Relaxed structures from a DFT study of a neutral Te atom on Si's site in H-covered Si(110)

They can include metastable forms and reference structures, such as a clean host or a free molecule. Learned potentials proposed many of the starting structures, and made any amorphous part.

A slab (H24Si107Te), relaxed in r2SCAN+rVV10 with the first 24 atoms held:
132
Lattice="11.5311 0 0 0 10.8716 0 0 0 30" pbc="T T F"
H 0 0.499 6
H 3.844 0.499 6
H 7.687 0.499 6
H 1.922 3.578 6
H 5.766 3.578 6
H 9.609 3.578 6
H 0 5.934 6
H 3.844 5.934 6
H 7.687 5.934 6
H 1.922 9.014 6
H 5.766 9.014 6
H 9.609 9.014 6
Si 0 1.359 7.217
Si 3.844 1.359 7.217
Si 7.687 1.359 7.217
Si 1.922 2.718 7.217
Si 5.766 2.718 7.217
Si 9.609 2.718 7.217
Si 0 6.795 7.217
Si 3.844 6.795 7.217
Si 7.687 6.795 7.217
Si 1.922 8.154 7.217
Si 5.766 8.154 7.217
Si 9.609 8.154 7.217
Si 0 0 9.129
Si 3.843 0 9.133
Si 7.688 0 9.133
Si 1.923 4.077 9.131
Si 5.765 4.077 9.128
Si 9.608 4.077 9.131
Si 0 5.433 9.13
Si 3.844 5.435 9.13
Si 7.687 5.435 9.13
Si 1.921 9.514 9.129
Si 5.765 9.515 9.131
Si 9.609 9.514 9.129
Si 0 1.36 11.047
Si 5.765 2.717 11.044
Si 0 6.793 11.048
Si 3.844 6.797 11.047
Si 7.687 6.797 11.047
Si 1.921 8.153 11.046
Si 5.765 8.154 11.049
Si 9.61 8.153 11.046
Si 3.844 1.357 11.056
Si 7.687 1.357 11.056
Si 1.923 2.718 11.051
Si 9.608 2.718 11.051
Si 1.926 4.081 12.97
Si 5.765 4.078 12.958
Si 9.605 4.081 12.97
Si 0 5.436 12.972
Si 3.845 5.439 12.967
Si 7.685 5.439 12.967
Si 1.92 9.509 12.967
Si 5.765 9.506 12.975
Si 9.611 9.509 12.967
Si 0 10.87 12.964
Si 3.844 10.865 12.979
Si 7.687 10.865 12.979
Si 0 1.376 14.871
Si 3.848 1.351 14.903
Si 7.683 1.351 14.903
Si 1.932 2.714 14.884
Si 5.765 2.716 14.873
Si 9.599 2.714 14.884
Si 0 6.791 14.897
Si 3.842 6.79 14.895
Si 7.689 6.79 14.895
Si 5.766 8.149 14.9
Si 1.922 8.154 14.889
Si 9.609 8.154 14.889
Si 0 0.023 16.782
Si 1.93 4.059 16.812
Si 5.766 4.064 16.797
Si 9.601 4.059 16.812
Si 0 5.397 16.798
Si 3.845 5.424 16.811
Si 7.686 5.423 16.811
Si 1.907 9.533 16.796
Si 5.766 9.506 16.827
Si 9.623 9.533 16.796
Si 3.85 10.869 16.838
Si 7.681 10.869 16.838
Si 0 1.345 18.727
Si 1.925 2.697 18.738
Si 5.766 2.725 18.717
Si 9.607 2.697 18.738
Si 0 6.737 18.714
Si 3.812 6.809 18.709
Si 7.719 6.808 18.709
Si 1.882 8.137 18.677
Si 5.766 8.128 18.736
Si 9.649 8.136 18.678
Si 3.851 1.345 18.782
Si 7.681 1.345 18.783
Si 5.765 4.366 20.369
Si 3.794 5.493 20.628
Si 7.737 5.492 20.629
Si 1.875 9.429 20.628
Si 9.657 9.429 20.628
Si 0.001 10.842 20.635
Si 3.795 10.759 20.645
Si 7.737 10.759 20.646
Si 1.938 4.048 20.66
Si 9.594 4.048 20.66
Si 0 5.384 20.65
Si 5.766 9.469 20.673
Te 5.768 2.294 22.355
Si 0.001 1.335 22.546
Si 1.899 2.681 22.578
Si 9.634 2.68 22.579
Si 0.001 6.723 22.57
Si 3.835 6.786 22.58
Si 7.697 6.786 22.58
Si 1.893 8.096 22.567
Si 5.766 8.112 22.587
Si 9.639 8.095 22.567
Si 3.5 1.014 22.667
Si 8.035 1.011 22.669
H 5.767 3.28 23.709
H 0.002 0.48 23.772
H 1.944 3.494 23.831
H 9.59 3.493 23.832
H 0.001 5.843 23.78
H 3.837 5.87 23.764
H 7.694 5.87 23.764
H 1.853 8.989 23.765
H 5.766 9.001 23.792
H 9.679 8.988 23.765
H 3.473 0.187 23.902
H 8.067 0.183 23.903

A slab (H24Si107Te), relaxed in r2SCAN+rVV10 with the first 24 atoms held:
132
Lattice="11.5311 0 0 0 10.8716 0 0 0 30" pbc="T T F"
H 0 0.499 6
H 3.844 0.499 6
H 7.687 0.499 6
H 1.922 3.578 6
H 5.766 3.578 6
H 9.609 3.578 6
H 0 5.934 6
H 3.844 5.934 6
H 7.687 5.934 6
H 1.922 9.014 6
H 5.766 9.014 6
H 9.609 9.014 6
Si 0 1.359 7.217
Si 3.844 1.359 7.217
Si 7.687 1.359 7.217
Si 1.922 2.718 7.217
Si 5.766 2.718 7.217
Si 9.609 2.718 7.217
Si 0 6.795 7.217
Si 3.844 6.795 7.217
Si 7.687 6.795 7.217
Si 1.922 8.154 7.217
Si 5.766 8.154 7.217
Si 9.609 8.154 7.217
Si 0 -0.001 9.131
Si 1.922 4.077 9.131
Si 5.766 4.079 9.127
Si 9.609 4.077 9.131
Si 0 5.435 9.131
Si 3.843 5.435 9.13
Si 7.688 5.435 9.13
Si 1.921 9.513 9.131
Si 5.766 9.514 9.13
Si 9.61 9.513 9.131
Si 3.843 10.871 9.13
Si 7.688 10.871 9.13
Si 3.843 1.358 11.05
Si 7.688 1.358 11.05
Si 1.922 2.717 11.05
Si 5.766 2.716 11.042
Si 9.609 2.717 11.05
Si 3.843 6.796 11.048
Si 7.688 6.796 11.048
Si 5.766 8.154 11.05
Si 0 1.359 11.05
Si 0 6.794 11.051
Si 1.921 8.154 11.051
Si 9.61 8.154 11.051
Si 0 0.002 12.973
Si 3.843 0.001 12.973
Si 7.688 0.001 12.973
Si 1.921 4.075 12.973
Si 5.766 4.076 12.959
Si 9.61 4.075 12.973
Si 0 5.435 12.973
Si 3.842 5.435 12.968
Si 7.689 5.435 12.968
Si 1.921 9.514 12.973
Si 5.766 9.513 12.971
Si 9.61 9.514 12.973
Si 0 1.357 14.898
Si 3.841 1.355 14.9
Si 7.69 1.355 14.9
Si 1.921 2.717 14.896
Si 5.766 2.712 14.875
Si 9.61 2.717 14.896
Si 0 6.792 14.896
Si 3.84 6.799 14.885
Si 7.691 6.799 14.885
Si 1.918 8.157 14.897
Si 5.766 8.154 14.893
Si 9.613 8.157 14.897
Si 0 0.006 16.826
Si 1.917 4.071 16.82
Si 5.766 4.105 16.77
Si 9.615 4.071 16.82
Si 0 5.438 16.822
Si 3.83 5.44 16.804
Si 7.701 5.44 16.804
Si 1.915 9.509 16.825
Si 5.766 9.51 16.815
Si 9.616 9.509 16.825
Si 3.842 10.865 16.823
Si 7.689 10.865 16.823
Si 5.766 2.645 18.587
Si 1.925 2.715 18.744
Si 9.606 2.715 18.744
Si 3.843 6.822 18.706
Si 7.688 6.822 18.706
Si 5.766 8.175 18.75
Si 3.828 1.332 18.761
Si 7.703 1.332 18.761
Si 0 1.353 18.759
Si 0 6.778 18.756
Si 1.907 8.166 18.762
Si 9.624 8.166 18.762
Si 3.731 5.52 20.645
Si 7.8 5.52 20.645
Si 0 0.015 20.695
Si 3.858 0.046 20.733
Si 7.673 0.046 20.733
Si 1.922 4.023 20.698
Si 9.609 4.023 20.698
Si 0 5.397 20.672
Si 1.938 9.542 20.677
Si 5.766 9.539 20.66
Si 9.593 9.542 20.677
Te 5.766 3.912 20.858
Si 0 1.409 22.595
Si 1.999 2.666 22.625
Si 9.532 2.666 22.625
Si 0 6.779 22.564
Si 3.842 6.827 22.592
Si 7.689 6.827 22.592
Si 1.902 8.147 22.574
Si 9.629 8.147 22.574
Si 5.766 8.168 22.568
Si 3.856 1.196 22.815
Si 7.675 1.195 22.815
H 3.213 0.09 23.602
H 8.318 0.09 23.602
H 5.766 3.356 23.721
H 0 0.508 23.788
H 1.937 3.608 23.786
H 9.594 3.608 23.786
H 0 5.924 23.789
H 3.851 5.896 23.76
H 7.68 5.896 23.76
H 1.871 8.973 23.815
H 5.766 9.034 23.786
H 9.66 8.972 23.815
Si 5.766 1.88 24.067

A slab (H24Si107Te), relaxed in r2SCAN+rVV10 with the first 24 atoms held:
132
Lattice="11.5311 0 0 0 10.8716 0 0 0 30" pbc="T T F"
H 0 0.499 6
H 3.844 0.499 6
H 7.687 0.499 6
H 1.922 3.578 6
H 5.766 3.578 6
H 9.609 3.578 6
H 0 5.934 6
H 3.844 5.934 6
H 7.687 5.934 6
H 1.922 9.014 6
H 5.766 9.014 6
H 9.609 9.014 6
Si 0 1.359 7.217
Si 3.844 1.359 7.217
Si 7.687 1.359 7.217
Si 1.922 2.718 7.217
Si 5.766 2.718 7.217
Si 9.609 2.718 7.217
Si 0 6.795 7.217
Si 3.844 6.795 7.217
Si 7.687 6.795 7.217
Si 1.922 8.154 7.217
Si 5.766 8.154 7.217
Si 9.609 8.154 7.217
Si 0 -0.001 9.13
Si 1.923 4.08 9.13
Si 5.766 4.082 9.12
Si 9.608 4.08 9.13
Si 0 5.435 9.131
Si 3.844 5.438 9.131
Si 7.687 5.438 9.131
Si 1.921 9.512 9.131
Si 5.766 9.511 9.132
Si 9.61 9.512 9.131
Si 3.844 10.868 9.13
Si 7.687 10.868 9.13
Si 0 1.369 11.043
Si 3.844 1.358 11.046
Si 7.687 1.358 11.046
Si 1.925 2.719 11.047
Si 5.766 2.717 11.027
Si 9.606 2.719 11.047
Si 0 6.793 11.053
Si 3.842 6.794 11.054
Si 7.689 6.794 11.054
Si 1.92 8.154 11.052
Si 5.765 8.153 11.055
Si 9.611 8.154 11.052
Si 5.765 4.075 12.948
Si 0 0.018 12.963
Si 3.842 0 12.969
Si 7.689 0 12.969
Si 1.924 4.074 12.97
Si 9.607 4.074 12.97
Si 0 5.426 12.969
Si 3.843 5.433 12.976
Si 7.688 5.433 12.976
Si 1.912 9.526 12.964
Si 5.765 9.515 12.978
Si 9.619 9.526 12.964
Si 5.765 2.701 14.844
Si 0 1.36 14.898
Si 3.84 1.353 14.894
Si 7.691 1.353 14.895
Si 1.921 2.72 14.897
Si 9.61 2.72 14.897
Si 0 6.783 14.887
Si 3.828 6.814 14.883
Si 7.703 6.814 14.883
Si 1.901 8.163 14.879
Si 5.765 8.15 14.897
Si 9.63 8.164 14.879
Si 5.766 4.299 16.516
Si 0 0.006 16.823
Si 1.92 4.08 16.821
Si 9.611 4.08 16.821
Si 0 5.438 16.821
Si 3.801 5.483 16.81
Si 7.73 5.483 16.81
Si 1.906 9.5 16.819
Si 5.765 9.499 16.822
Si 9.625 9.5 16.819
Si 3.835 10.835 16.791
Si 7.695 10.835 16.791
Si 3.621 1.171 18.766
Si 7.909 1.172 18.766
Si 0 1.356 18.753
Si 1.898 2.74 18.754
Te 5.765 2.743 18.785
Si 9.633 2.74 18.754
Si 0 6.787 18.752
Si 3.839 6.792 18.762
Si 7.692 6.792 18.762
Si 5.765 8.147 18.755
Si 1.918 8.156 18.758
Si 9.613 8.156 18.758
Si 0 0.004 20.682
Si 1.922 4.076 20.686
Si 9.609 4.076 20.686
Si 0 5.433 20.68
Si 3.808 5.477 20.715
Si 7.723 5.477 20.715
Si 1.897 9.485 20.702
Si 5.765 9.488 20.69
Si 9.634 9.486 20.702
Si 3.83 10.816 20.727
Si 7.701 10.817 20.727
Si 5.765 4.258 21.013
Si 3.829 1.345 22.61
Si 7.702 1.345 22.61
Si 0 1.365 22.596
Si 1.921 2.708 22.595
Si 9.61 2.708 22.596
Si 0 6.761 22.617
Si 3.821 6.828 22.632
Si 7.71 6.828 22.631
Si 1.885 8.145 22.631
Si 5.765 8.139 22.612
Si 9.645 8.145 22.631
Si 5.765 2.664 22.717
H 0 0.495 23.811
H 3.795 0.471 23.823
H 7.736 0.471 23.823
H 1.934 3.581 23.809
H 9.597 3.581 23.809
H -0.001 5.865 23.814
H 3.821 5.927 23.825
H 7.71 5.927 23.825
H 1.85 9.037 23.831
H 5.765 9.036 23.809
H 9.681 9.038 23.83
H 5.765 3.391 24.023

A slab (H24Si107Te), relaxed in r2SCAN+rVV10 with the first 24 atoms held:
132
Lattice="11.5311 0 0 0 10.8716 0 0 0 30" pbc="T T F"
H 0 0.499 6
H 3.844 0.499 6
H 7.687 0.499 6
H 1.922 3.578 6
H 5.766 3.578 6
H 9.609 3.578 6
H 0 5.934 6
H 3.844 5.934 6
H 7.687 5.934 6
H 1.922 9.014 6
H 5.766 9.014 6
H 9.609 9.014 6
Si 0 1.359 7.217
Si 3.844 1.359 7.217
Si 7.687 1.359 7.217
Si 1.922 2.718 7.217
Si 5.766 2.718 7.217
Si 9.609 2.718 7.217
Si 0 6.795 7.217
Si 3.844 6.795 7.217
Si 7.687 6.795 7.217
Si 1.922 8.154 7.217
Si 5.766 8.154 7.217
Si 9.609 8.154 7.217
Si 0 -0.001 9.131
Si 1.923 4.079 9.13
Si 5.766 4.082 9.119
Si 9.608 4.079 9.13
Si 0 5.435 9.131
Si 3.844 5.438 9.132
Si 7.687 5.438 9.132
Si 1.921 9.512 9.131
Si 5.766 9.511 9.132
Si 9.61 9.512 9.131
Si 3.843 10.868 9.13
Si 7.688 10.868 9.13
Si 0 1.367 11.045
Si 3.844 1.359 11.045
Si 7.687 1.359 11.045
Si 1.925 2.719 11.049
Si 5.766 2.718 11.026
Si 9.606 2.719 11.049
Si 0 6.793 11.053
Si 3.842 6.794 11.056
Si 7.689 6.794 11.056
Si 1.92 8.154 11.053
Si 5.765 8.153 11.055
Si 9.611 8.154 11.053
Si 5.766 4.075 12.946
Si 0 0.016 12.967
Si 3.841 0 12.968
Si 7.69 0 12.968
Si 1.924 4.075 12.971
Si 9.607 4.075 12.971
Si 0 5.428 12.971
Si 3.843 5.435 12.979
Si 7.688 5.435 12.979
Si 1.913 9.523 12.966
Si 5.765 9.517 12.978
Si 9.618 9.523 12.967
Si 5.765 2.7 14.842
Si 0 1.362 14.9
Si 3.838 1.355 14.891
Si 7.693 1.355 14.891
Si 1.921 2.723 14.9
Si 9.61 2.723 14.9
Si 0 6.786 14.889
Si 3.833 6.814 14.889
Si 7.698 6.814 14.889
Si 1.904 8.163 14.884
Si 5.766 8.156 14.899
Si 9.627 8.163 14.884
Si 5.765 4.27 16.537
Si 0 0.011 16.828
Si 1.921 4.087 16.824
Si 9.61 4.087 16.824
Si 0 5.445 16.827
Si 3.809 5.482 16.819
Si 7.722 5.482 16.819
Si 1.908 9.504 16.822
Si 5.765 9.501 16.827
Si 9.623 9.504 16.822
Si 3.837 10.842 16.792
Si 7.694 10.842 16.792
Si 3.646 1.202 18.754
Si 7.885 1.202 18.755
Si 0 1.372 18.755
Si 1.902 2.756 18.761
Te 5.765 2.784 18.826
Si 9.629 2.756 18.761
Si 0 6.796 18.757
Si 3.842 6.793 18.774
Si 7.689 6.793 18.774
Si 1.922 8.161 18.761
Si 5.765 8.153 18.76
Si 9.609 8.161 18.761
Si 0 0.021 20.68
Si 1.926 4.094 20.696
Si 9.605 4.094 20.696
Si 0 5.449 20.689
Si 3.808 5.503 20.747
Si 7.723 5.502 20.747
Si 1.899 9.507 20.694
Si 5.765 9.505 20.688
Si 9.632 9.507 20.694
Si 3.833 10.839 20.719
Si 7.698 10.839 20.719
Si 5.766 4.315 21.123
Si 0 1.379 22.597
Si 3.829 1.354 22.612
Si 7.702 1.354 22.613
Si 1.922 2.719 22.6
Si 9.609 2.719 22.6
Si -0.001 6.796 22.615
Si 3.812 6.871 22.649
Si 7.718 6.87 22.648
Si 1.879 8.189 22.637
Si 5.765 8.171 22.621
Si 9.65 8.189 22.637
Si 5.765 2.67 22.766
H 0 0.504 23.808
H 3.775 0.462 23.812
H 7.756 0.462 23.812
H 1.933 3.59 23.815
H 9.598 3.59 23.815
H 0 5.91 23.819
H 3.806 5.978 23.848
H 7.723 5.978 23.848
H 1.812 9.096 23.824
H 5.765 9.083 23.806
H 9.718 9.096 23.824
H 5.765 3.316 24.114

A slab (H24Si107Te), relaxed in r2SCAN+rVV10 with the first 24 atoms held:
132
Lattice="11.5311 0 0 0 10.8716 0 0 0 30" pbc="T T F"
H 0 0.499 6
H 3.844 0.499 6
H 7.687 0.499 6
H 1.922 3.578 6
H 5.766 3.578 6
H 9.609 3.578 6
H 0 5.934 6
H 3.844 5.934 6
H 7.687 5.934 6
H 1.922 9.014 6
H 5.766 9.014 6
H 9.609 9.014 6
Si 0 1.359 7.217
Si 3.844 1.359 7.217
Si 7.687 1.359 7.217
Si 1.922 2.718 7.217
Si 5.766 2.718 7.217
Si 9.609 2.718 7.217
Si 0 6.795 7.217
Si 3.844 6.795 7.217
Si 7.687 6.795 7.217
Si 1.922 8.154 7.217
Si 5.766 8.154 7.217
Si 9.609 8.154 7.217
Si 0 0.001 9.132
Si 1.924 4.078 9.13
Si 5.766 4.082 9.117
Si 9.607 4.078 9.13
Si 0 5.429 9.127
Si 3.843 5.436 9.129
Si 7.688 5.436 9.129
Si 1.921 9.512 9.132
Si 5.766 9.513 9.134
Si 9.611 9.512 9.132
Si 3.842 10.87 9.133
Si 7.689 10.87 9.133
Si 0 1.368 11.048
Si 1.923 2.719 11.048
Si 5.766 2.715 11.029
Si 9.608 2.719 11.048
Si 0 6.78 11.047
Si 3.841 6.796 11.049
Si 7.69 6.796 11.049
Si 1.913 8.144 11.046
Si 9.618 8.144 11.046
Si 3.842 1.359 11.053
Si 7.689 1.359 11.053
Si 5.766 8.15 11.056
Si 5.766 4.091 12.927
Si 0 0.013 12.966
Si 1.92 4.069 12.977
Si 9.611 4.069 12.977
Si 0 5.431 12.977
Si 3.838 5.437 12.97
Si 7.693 5.436 12.97
Si 1.901 9.506 12.961
Si 5.766 9.513 12.976
Si 9.63 9.506 12.961
Si 3.831 10.853 12.962
Si 7.7 10.853 12.963
Si 5.765 2.519 14.632
Si 0 1.347 14.907
Si 3.804 1.31 14.895
Si 7.727 1.31 14.895
Si 1.919 2.707 14.902
Si 9.612 2.707 14.902
Si 0 6.781 14.904
Si 3.833 6.828 14.864
Si 7.698 6.828 14.864
Si 1.904 8.161 14.895
Si 5.766 8.16 14.899
Si 9.627 8.161 14.895
Si 1.895 4.043 16.836
Si 9.636 4.043 16.836
Si 0 5.429 16.836
Si 3.613 5.617 16.833
Si 7.918 5.617 16.833
Si 1.919 9.494 16.84
Si 5.766 9.504 16.835
Si 9.613 9.494 16.84
Si 0 10.864 16.837
Si 3.838 10.859 16.839
Si 7.694 10.858 16.839
Te 5.766 4.052 16.852
Si 0 1.341 18.769
Si 3.804 1.3 18.79
Si 7.727 1.299 18.79
Si 1.92 2.701 18.767
Si 9.611 2.7 18.767
Si 0 6.777 18.768
Si 3.835 6.822 18.807
Si 7.696 6.822 18.807
Si 1.905 8.157 18.783
Si 5.766 8.157 18.77
Si 9.627 8.157 18.783
Si 5.766 2.502 19.072
Si 0 0.006 20.71
Si 1.921 4.061 20.687
Si 9.61 4.061 20.688
Si 0 5.419 20.686
Si 3.84 5.426 20.699
Si 7.691 5.426 20.699
Si 1.898 9.493 20.722
Si 5.765 9.505 20.696
Si 9.633 9.493 20.722
Si 3.827 10.841 20.717
Si 7.704 10.841 20.717
Si 5.766 4.076 20.782
Si 0 1.376 22.615
Si 3.838 1.355 22.617
Si 7.693 1.355 22.617
Si 1.926 2.709 22.609
Si 9.605 2.709 22.609
Si 0 6.754 22.619
Si 3.84 6.791 22.611
Si 7.691 6.791 22.611
Si 1.906 8.114 22.624
Si 5.766 8.13 22.601
Si 9.626 8.114 22.623
Si 5.766 2.693 22.68
H 0 0.496 23.824
H 3.814 0.477 23.828
H 7.717 0.477 23.828
H 1.935 3.6 23.809
H 9.597 3.6 23.809
H 0 5.859 23.816
H 3.853 5.905 23.815
H 7.678 5.905 23.815
H 1.903 8.987 23.837
H 5.766 9.008 23.812
H 9.628 8.987 23.837
H 5.766 3.504 23.938

A slab (H24Si107Te), relaxed in r2SCAN+rVV10 with the first 24 atoms held:
132
Lattice="11.5311 0 0 0 10.8716 0 0 0 30" pbc="T T F"
H 0 0.499 6
H 3.844 0.499 6
H 7.687 0.499 6
H 1.922 3.578 6
H 5.766 3.578 6
H 9.609 3.578 6
H 0 5.934 6
H 3.844 5.934 6
H 7.687 5.934 6
H 1.922 9.014 6
H 5.766 9.014 6
H 9.609 9.014 6
Si 0 1.359 7.217
Si 3.844 1.359 7.217
Si 7.687 1.359 7.217
Si 1.922 2.718 7.217
Si 5.766 2.718 7.217
Si 9.609 2.718 7.217
Si 0 6.795 7.217
Si 3.844 6.795 7.217
Si 7.687 6.795 7.217
Si 1.922 8.154 7.217
Si 5.766 8.154 7.217
Si 9.609 8.154 7.217
Si 0 0.011 9.13
Si 1.918 4.072 9.136
Si 5.766 4.098 9.103
Si 9.613 4.072 9.136
Si 0 5.436 9.135
Si 3.835 5.437 9.133
Si 7.696 5.437 9.133
Si 1.905 9.513 9.127
Si 5.766 9.515 9.134
Si 9.626 9.513 9.127
Si 3.834 10.857 9.123
Si 7.697 10.857 9.123
Si 5.766 2.544 10.829
Si 3.832 6.831 11.023
Si 7.699 6.831 11.023
Si 0 1.348 11.066
Si 3.806 1.316 11.055
Si 7.725 1.315 11.055
Si 1.918 2.711 11.06
Si 9.613 2.711 11.06
Si 0 6.781 11.063
Si 1.903 8.163 11.053
Si 5.766 8.163 11.057
Si 9.628 8.163 11.053
Si 1.894 4.043 12.996
Si 9.637 4.043 12.996
Te 5.766 4.055 13.026
Si 0 5.43 12.996
Si 3.61 5.617 12.989
Si 7.921 5.618 12.99
Si 1.917 9.494 12.997
Si 5.765 9.505 12.994
Si 9.614 9.494 12.997
Si 0 10.867 12.996
Si 3.836 10.858 12.995
Si 7.696 10.858 12.994
Si 0 1.342 14.93
Si 3.799 1.298 14.944
Si 7.732 1.298 14.944
Si 1.919 2.701 14.929
Si 9.612 2.701 14.929
Si 0 6.776 14.931
Si 1.903 8.155 14.938
Si 5.766 8.153 14.929
Si 9.628 8.155 14.938
Si 3.833 6.822 14.966
Si 7.698 6.822 14.966
Si 5.766 2.48 15.243
Si 0 0 16.867
Si 1.921 4.06 16.855
Si 5.766 4.078 16.921
Si 9.61 4.06 16.855
Si 0 5.42 16.855
Si 3.84 5.427 16.86
Si 7.691 5.427 16.86
Si 1.901 9.49 16.878
Si 5.766 9.503 16.855
Si 9.63 9.491 16.878
Si 3.827 10.84 16.872
Si 7.703 10.84 16.872
Si 3.843 1.349 18.779
Si 7.688 1.349 18.779
Si 0 1.357 18.783
Si 1.924 2.708 18.783
Si 5.766 2.707 18.821
Si 9.607 2.708 18.783
Si 0 6.76 18.791
Si 3.842 6.779 18.785
Si 7.689 6.779 18.785
Si 1.912 8.125 18.79
Si 5.766 8.136 18.771
Si 9.62 8.125 18.79
Si 1.926 4.061 20.707
Si 5.765 4.062 20.747
Si 9.605 4.061 20.707
Si 0 5.41 20.712
Si 3.845 5.423 20.711
Si 7.686 5.423 20.711
Si 1.92 9.498 20.7
Si 5.766 9.5 20.691
Si 9.611 9.498 20.7
Si 0 10.86 20.697
Si 3.842 10.857 20.696
Si 7.689 10.857 20.696
Si 3.843 1.341 22.616
Si 7.688 1.341 22.616
Si 0 1.35 22.611
Si 1.925 2.688 22.614
Si 5.766 2.684 22.648
Si 9.606 2.688 22.614
Si 0 6.789 22.615
Si 3.843 6.799 22.615
Si 7.688 6.799 22.615
Si 1.918 8.137 22.615
Si 5.766 8.14 22.607
Si 9.613 8.137 22.615
H 0 0.472 23.821
H 3.833 0.456 23.821
H 7.698 0.456 23.821
H 1.925 3.563 23.827
H 9.606 3.563 23.827
H 0 5.92 23.832
H 3.847 5.925 23.828
H 7.684 5.925 23.828
H 1.913 9.011 23.828
H 5.766 9.021 23.815
H 9.618 9.011 23.828
H 5.766 3.527 23.882

A slab (H23Si107Te, net moment 0.9 μB), relaxed in r2SCAN+rVV10 with the first 24 atoms held:
131
Lattice="11.5311 0 0 0 10.8716 0 0 0 30" pbc="T T F"
H 0 0.499 6
H 3.844 0.499 6
H 7.687 0.499 6
H 1.922 3.578 6
H 5.766 3.578 6
H 9.609 3.578 6
H 0 5.934 6
H 3.844 5.934 6
H 7.687 5.934 6
H 1.922 9.014 6
H 5.766 9.014 6
H 9.609 9.014 6
Si 0 1.359 7.217
Si 3.844 1.359 7.217
Si 7.687 1.359 7.217
Si 1.922 2.718 7.217
Si 5.766 2.718 7.217
Si 9.609 2.718 7.217
Si 0 6.795 7.217
Si 3.844 6.795 7.217
Si 7.687 6.795 7.217
Si 1.922 8.154 7.217
Si 5.766 8.154 7.217
Si 9.609 8.154 7.217
Si 0 -0.001 9.13
Si 3.843 -0.001 9.13
Si 7.687 -0.001 9.13
Si 1.922 4.078 9.13
Si 5.765 4.078 9.13
Si 9.609 4.078 9.13
Si 0 5.435 9.13
Si 3.843 5.435 9.13
Si 7.687 5.435 9.13
Si 1.922 9.514 9.13
Si 5.765 9.514 9.13
Si 9.609 9.514 9.13
Si -0.001 1.36 11.048
Si 3.843 1.36 11.047
Si 7.687 1.36 11.047
Si 1.921 2.718 11.048
Si 5.765 2.718 11.049
Si 9.608 2.718 11.048
Si -0.001 6.796 11.047
Si 3.843 6.796 11.047
Si 7.687 6.796 11.047
Si 1.921 8.154 11.048
Si 5.765 8.154 11.048
Si 9.609 8.154 11.048
Si 3.843 -0.001 12.967
Si 7.686 -0.001 12.967
Si 11.53 -0.001 12.967
Si 1.921 4.081 12.967
Si 5.764 4.082 12.968
Si 9.608 4.081 12.967
Si -0.001 5.436 12.968
Si 3.842 5.437 12.968
Si 7.687 5.437 12.967
Si 1.921 9.515 12.967
Si 5.764 9.515 12.967
Si 9.608 9.515 12.967
Si 3.841 1.362 14.884
Si 7.686 1.362 14.883
Si 11.529 1.363 14.883
Si 1.92 2.721 14.886
Si 5.763 2.721 14.887
Si 9.607 2.722 14.886
Si 3.841 6.798 14.886
Si 7.686 6.798 14.886
Si 11.529 6.797 14.886
Si 1.919 8.158 14.888
Si 5.763 8.157 14.887
Si 9.608 8.158 14.888
Si 3.839 0 16.8
Si 7.685 0 16.799
Si 11.527 0.007 16.802
Si 1.917 4.085 16.802
Si 5.762 4.092 16.806
Si 9.607 4.085 16.802
Si 3.837 5.437 16.805
Si 7.687 5.437 16.805
Si 11.528 5.437 16.806
Si 1.915 9.525 16.802
Si 5.762 9.522 16.804
Si 9.609 9.525 16.802
Si 3.83 1.365 18.715
Si 7.69 1.365 18.715
Si 11.525 1.366 18.723
Si 1.913 2.732 18.726
Si 5.76 2.708 18.712
Si 9.607 2.732 18.726
Si 3.832 6.809 18.714
Si 7.688 6.809 18.714
Si 11.526 6.798 18.723
Si 1.908 8.17 18.723
Si 5.76 8.159 18.72
Si 9.612 8.169 18.723
Si 5.758 4.186 20.527
Si 11.523 0.012 20.641
Si 1.909 4.095 20.642
Si 9.607 4.095 20.641
Si 1.905 9.52 20.649
Si 5.758 9.5 20.647
Si 9.611 9.519 20.649
Si 3.844 10.852 20.61
Si 7.673 10.852 20.609
Si 3.809 5.476 20.651
Si 7.707 5.476 20.65
Si 11.524 5.457 20.652
Si 3.737 1.307 22.528
Si 7.776 1.307 22.526
Si 11.522 1.366 22.559
Si 1.89 2.742 22.561
Si 9.623 2.742 22.561
Si 3.831 6.824 22.573
Si 7.683 6.824 22.573
Si 11.523 6.816 22.567
Si 1.909 8.167 22.569
Si 5.757 8.159 22.573
Si 9.606 8.166 22.569
Te 5.755 2.919 22.827
H 3.858 0.515 23.787
H 7.653 0.516 23.785
H 11.522 0.514 23.788
H 1.943 3.574 23.801
H 9.568 3.574 23.801
H 3.829 5.94 23.78
H 7.685 5.939 23.78
H 11.522 5.944 23.782
H 1.909 9.041 23.783
H 5.757 9.041 23.782
H 9.604 9.041 23.783
